Relaxed surfaces of Ca5Pt2 (C2/c)

Miller indices refer to the conventional cell with roughly a = 16.1 Å, b = 6.7 Å, c = 7.6 Å, beta = 97.4°. A slab's termination, or an adsorbate's site, needn't be the most stable one. Unless it was free, the lattice is the bulk crystal's, which may come from another functional.

A (111) slab with CH3 added as an adsorbate (CCa20H3Pt8), relaxed in RPBE with the first 14 atoms held:
32
Lattice="8.9409 0 0 -1.6284 10.1577 0 0 0 23.57" pbc="T T F"
Ca 3.748 5.673 6.427
Ca 0.085 3.368 6.498
Ca 4.137 9.377 6.734
Ca 3.517 1.968 7.682
Pt 6.996 1.867 7.864
Ca -1.406 9.913 7.866
Ca 0.137 6.708 8.089
Pt 5.883 7.31 8.111
Pt 1.724 9.273 8.393
Pt 2.118 4.441 8.478
Ca 5.999 4.483 8.944
Ca 3.351 6.975 9.706
Ca 0.06 2.805 10.039
Ca 5.864 0.458 10.066
Ca 6.604 7.558 11.05
Ca 0.784 9.973 11.056
Ca 3.305 3.441 11.339
Ca 0.716 5.908 12.222
Pt 4.495 5.936 12.592
Pt 4.929 1.133 12.678
Pt 0.741 3.027 12.866
Ca 6.534 3.689 12.905
Ca 8.058 0.458 13.205
Pt -0.352 8.51 13.234
Ca 3.126 8.425 13.432
Ca 2.551 1.14 14.475
Ca 6.532 6.997 14.571
Ca 2.98 4.513 14.767
C 2.985 2.711 16.52
H 3.972 3.12 16.835
H 2.954 1.726 17.035
H 2.224 3.305 17.075
